Relaxed structures: P63/mmc SrAgP(10-14) on P42/mnm TiO2(100)

1 cell of SrAgP(10-14) on 6 of TiO2(100), with [1-210] along [010]; the film is strained by +4.4% and +2.5% in the plane and −2.3% along its normal. The learned potential PET-MAD placed the film on the substrate, for up to three pairs of terminations. DFT then relaxed up to 6 Å on each side of the interface, with the rest of the substrate held and the rest of the film rigid, and the same atoms of each slab alone.

The interface (26 Ag, 96 O, 26 P, 26 Sr and 48 Ti atoms), relaxed in r2SCAN+rVV10:
222
Lattice="0 4.5875 0 -17.7445 0 0 0 0 56" pbc="T T F"
O -14.789 1.715 6.647
O -11.831 1.715 6.647
O -8.874 1.715 6.647
O -5.917 1.715 6.647
O -2.959 1.715 6.647
O -0.002 1.715 6.647
Ti -16.269 2.211 7.622
Ti -13.312 2.211 7.622
Ti -10.354 2.211 7.622
Ti -7.397 2.211 7.622
Ti -4.44 2.211 7.622
Ti -1.482 2.211 7.622
O -17.742 3.413 8.404
O -14.784 3.413 8.404
O -11.827 3.413 8.404
O -8.87 3.413 8.404
O -5.912 3.413 8.404
O -2.955 3.413 8.404
O -16.265 1.005 8.99
O -13.307 1.005 8.99
O -10.35 1.005 8.99
O -7.393 1.005 8.99
O -4.435 1.005 8.99
O -1.478 1.005 8.99
Ti -14.797 4.555 9.864
Ti -11.839 4.555 9.864
Ti -8.882 4.555 9.864
Ti -5.925 4.555 9.864
Ti -2.967 4.555 9.864
Ti -0.01 4.555 9.864
O -16.266 3.74 10.758
O -13.309 3.74 10.758
O -10.352 3.74 10.758
O -7.394 3.74 10.758
O -4.437 3.74 10.758
O -1.479 3.74 10.758
O -14.787 1.45 11.272
O -11.829 1.45 11.272
O -8.872 1.45 11.272
O -5.914 1.45 11.272
O -2.957 1.45 11.272
O 0 1.45 11.272
Ti -16.266 2.294 12.177
Ti -13.308 2.294 12.177
Ti -10.351 2.294 12.177
Ti -7.394 2.294 12.177
Ti -4.436 2.294 12.177
Ti -1.479 2.294 12.177
O -14.787 3.192 13.075
O -11.83 3.192 13.075
O -8.872 3.192 13.075
O -5.915 3.192 13.075
O -2.957 3.192 13.075
O 0 3.192 13.075
O -16.266 0.898 13.573
O -13.308 0.898 13.573
O -10.351 0.898 13.573
O -7.394 0.898 13.573
O -4.436 0.898 13.573
O -1.479 0.898 13.573
Ti -14.787 0 14.471
Ti -11.83 0 14.471
Ti -8.872 0 14.471
Ti -5.915 0 14.471
Ti -2.957 0 14.471
Ti 0 0 14.471
O -16.266 3.689 15.369
O -13.308 3.689 15.369
O -10.351 3.689 15.369
O -7.394 3.689 15.369
O -4.436 3.689 15.369
O -1.479 3.689 15.369
O -14.787 1.396 15.867
O -11.83 1.396 15.867
O -8.872 1.396 15.867
O -5.915 1.396 15.867
O -2.957 1.396 15.867
O 0 1.396 15.867
Ti -16.266 2.294 16.765
Ti -13.308 2.294 16.765
Ti -10.351 2.294 16.765
Ti -7.394 2.294 16.765
Ti -4.436 2.294 16.765
Ti -1.479 2.294 16.765
O -14.787 3.192 17.663
O -11.83 3.192 17.663
O -8.872 3.192 17.663
O -5.915 3.192 17.663
O -2.957 3.192 17.663
O 0 3.192 17.663
O -16.266 0.898 18.16
O -13.308 0.898 18.16
O -10.351 0.898 18.16
O -7.394 0.898 18.16
O -4.436 0.898 18.16
O -1.479 0.898 18.16
Ti -14.787 0 19.058
Ti -11.83 0 19.058
Ti -8.872 0 19.058
Ti -5.915 0 19.058
Ti -2.957 0 19.058
Ti 0 0 19.058
O -10.371 3.713 19.939
O -16.263 3.725 19.992
O -13.32 3.728 19.974
O -7.389 3.714 19.977
O -4.441 3.696 19.965
O -1.464 3.707 19.956
O -11.861 1.428 20.443
O -17.708 1.428 20.484
O -14.813 1.436 20.494
O -8.843 1.401 20.493
O -5.94 1.411 20.544
O -2.972 1.367 20.518
Ti -1.494 2.246 21.286
Ti -13.32 2.282 21.31
Ti -10.307 2.26 21.252
Ti -16.279 2.3 21.405
Ti -4.517 2.314 21.399
Ti -7.351 2.337 21.488
O -11.85 3.275 22.239
O -8.961 3.326 22.171
O -2.93 3.278 22.177
O -14.768 3.292 22.302
O -5.885 3.294 22.328
O -0.005 3.293 22.3
O -10.413 1.09 22.732
O -13.329 1.086 22.787
O -1.41 1.097 22.784
O -16.246 1.085 22.9
O -4.461 1.1 22.941
O -7.444 1.129 22.982
Ti -11.849 0.013 23.44
Ti -2.934 0.016 23.379
Ti -8.898 4.552 23.534
Ti -14.802 4.519 23.645
Ti -17.73 4.499 23.672
Ti -5.86 4.523 23.969
O -7.554 3.665 24.345
O -16.233 3.932 24.626
O -4.197 3.882 24.576
O -13.242 4.22 24.747
O -10.427 4.221 24.667
O -1.538 4.165 24.657
Ag -6.857 2.179 25.704
P -6.127 0.133 26.637
Sr -2.985 4.367 26.739
Sr -11.694 4.395 26.753
Ag -8.569 0.021 27.358
P -17.68 4.568 27.8
Ag -0.977 2.243 28.041
P -9.814 2.254 28.084
Sr -15.626 2.298 28.554
Sr -6.536 2.352 28.744
Ag -12.204 2.209 29.108
P -3.286 2.309 29.245
P -13.314 4.529 29.631
Ag -4.409 0.031 29.719
Sr -9.962 4.559 30.345
Sr -1.167 4.576 30.484
Ag -15.588 0.002 30.903
P -6.646 0.01 31.073
P -16.632 2.293 31.603
Ag -7.781 2.292 31.61
Sr -13.352 2.291 32.197
Sr -4.481 2.291 32.196
P -10.074 2.292 32.791
Ag -1.182 2.291 32.782
Ag -11.21 4.586 33.382
P -2.316 4.587 33.375
Sr -16.781 4.585 33.968
Sr -7.91 4.585 33.968
P -13.502 4.586 34.563
Ag -4.611 4.585 34.554
P -5.745 2.293 35.147
Ag -14.638 2.292 35.154
Sr -11.338 2.291 35.739
Sr -2.465 2.291 35.74
P -16.931 2.292 36.335
Ag -8.039 2.291 36.326
P -9.174 4.587 36.918
Ag -0.322 4.586 36.926
Sr -14.767 4.585 37.511
Sr -5.894 4.585 37.512
Ag -11.468 4.585 38.097
P -2.615 4.586 38.107
P -12.602 2.293 38.69
Ag -3.751 2.292 38.697
Sr -9.322 2.291 39.284
Sr -0.451 2.291 39.283
Ag -14.896 2.291 39.869
P -6.044 2.292 39.879
P -16.031 4.587 40.462
Ag -7.18 4.586 40.469
Sr -12.751 4.585 41.056
Sr -3.879 4.585 41.055
Ag -0.581 4.585 41.641
P -9.472 4.586 41.65
Ag -10.608 2.292 42.241
P -1.715 2.293 42.234
Sr -16.179 2.291 42.827
Sr -7.308 2.291 42.827
P -12.901 2.292 43.422
Ag -4.009 2.291 43.413
P -5.097 0.001 43.949
Ag -13.983 4.583 44.08
Sr -1.945 0 44.604
Sr -10.669 4.582 44.581
Ag -7.355 4.581 45.145
P -16.285 4.586 45.287
P -8.516 2.293 45.726
Ag -17.414 2.292 45.791
Sr -5.311 2.292 46.355
Sr -13.874 2.287 46.452
Ag -10.826 2.288 47.048
P -1.997 2.294 47.04
P -11.913 4.585 47.331
Ag -3.344 4.586 47.767
Sr -0.191 4.587 47.878
Sr -8.716 4.584 47.964
P -5.728 0.007 48.54
Ag -5.951 2.301 49.323

The strained slab of P63/mmc SrAgP(10-14) alone (26 Ag, 26 P and 26 Sr atoms), relaxed in r2SCAN+rVV10:
78
Lattice="0 4.5875 0 -17.7445 0 0 0 0 38.4" pbc="T T F"
Ag -6.152 2.358 7.38
P -6.316 0.064 8.151
Sr -3.343 0.061 8.722
Sr -11.835 0.062 8.783
Ag -8.689 0.048 8.944
P -0.128 0.061 9.371
P -10.074 2.355 9.639
Ag -1.246 2.354 9.676
Sr -15.944 2.355 10.275
Sr -6.738 2.351 10.356
Ag -12.385 2.355 10.911
P -3.533 2.353 10.964
P -13.515 0.061 11.341
Ag -4.689 0.058 11.534
Sr -10.1 0.06 12.105
Sr -1.378 0.058 12.129
Ag -15.798 0.06 12.626
P -6.946 0.059 12.746
P -16.882 2.354 13.293
Ag -8.031 2.353 13.3
Sr -13.602 2.352 13.887
Sr -4.731 2.352 13.886
P -10.323 2.353 14.481
Ag -1.432 2.352 14.472
Ag -11.459 0.059 15.072
P -2.566 0.06 15.065
Sr -17.03 0.058 15.658
Sr -8.159 0.058 15.658
Ag -4.86 0.058 16.244
P -13.752 0.059 16.253
Ag -14.888 2.353 16.844
P -5.994 2.354 16.836
Sr -11.588 2.352 17.429
Sr -2.714 2.352 17.43
P -17.18 2.353 18.025
Ag -8.289 2.352 18.016
P -9.423 0.06 18.608
Ag -0.572 0.059 18.615
Sr -15.016 0.058 19.201
Sr -6.143 0.058 19.202
Ag -11.717 0.058 19.787
P -2.865 0.059 19.797
P -12.852 2.354 20.38
Ag -4.001 2.353 20.387
Sr -9.572 2.352 20.974
Sr -0.7 2.352 20.973
Ag -15.146 2.352 21.559
P -6.293 2.353 21.568
P -16.28 0.06 22.152
Ag -7.429 0.059 22.159
Sr -13 0.058 22.746
Sr -4.129 0.058 22.745
P -9.722 0.059 23.34
Ag -0.83 0.058 23.331
Ag -10.858 2.353 23.931
P -1.964 2.354 23.924
Sr -16.429 2.352 24.517
Sr -7.558 2.352 24.516
P -13.15 2.353 25.112
Ag -4.259 2.352 25.103
P -5.347 0.061 25.639
Ag -14.233 0.056 25.77
Sr -10.918 0.055 26.271
Sr -2.194 0.06 26.294
Ag -7.604 0.055 26.834
P -16.535 0.059 26.977
P -8.765 2.354 27.416
Ag -17.663 2.353 27.481
Sr -5.561 2.353 28.045
Sr -14.124 2.347 28.142
Ag -11.076 2.349 28.738
P -2.247 2.355 28.73
P -12.163 0.059 29.021
Ag -3.594 0.059 29.457
Sr -0.441 0.06 29.568
Sr -8.965 0.058 29.654
P -5.978 0.068 30.23
Ag -6.201 2.362 31.013
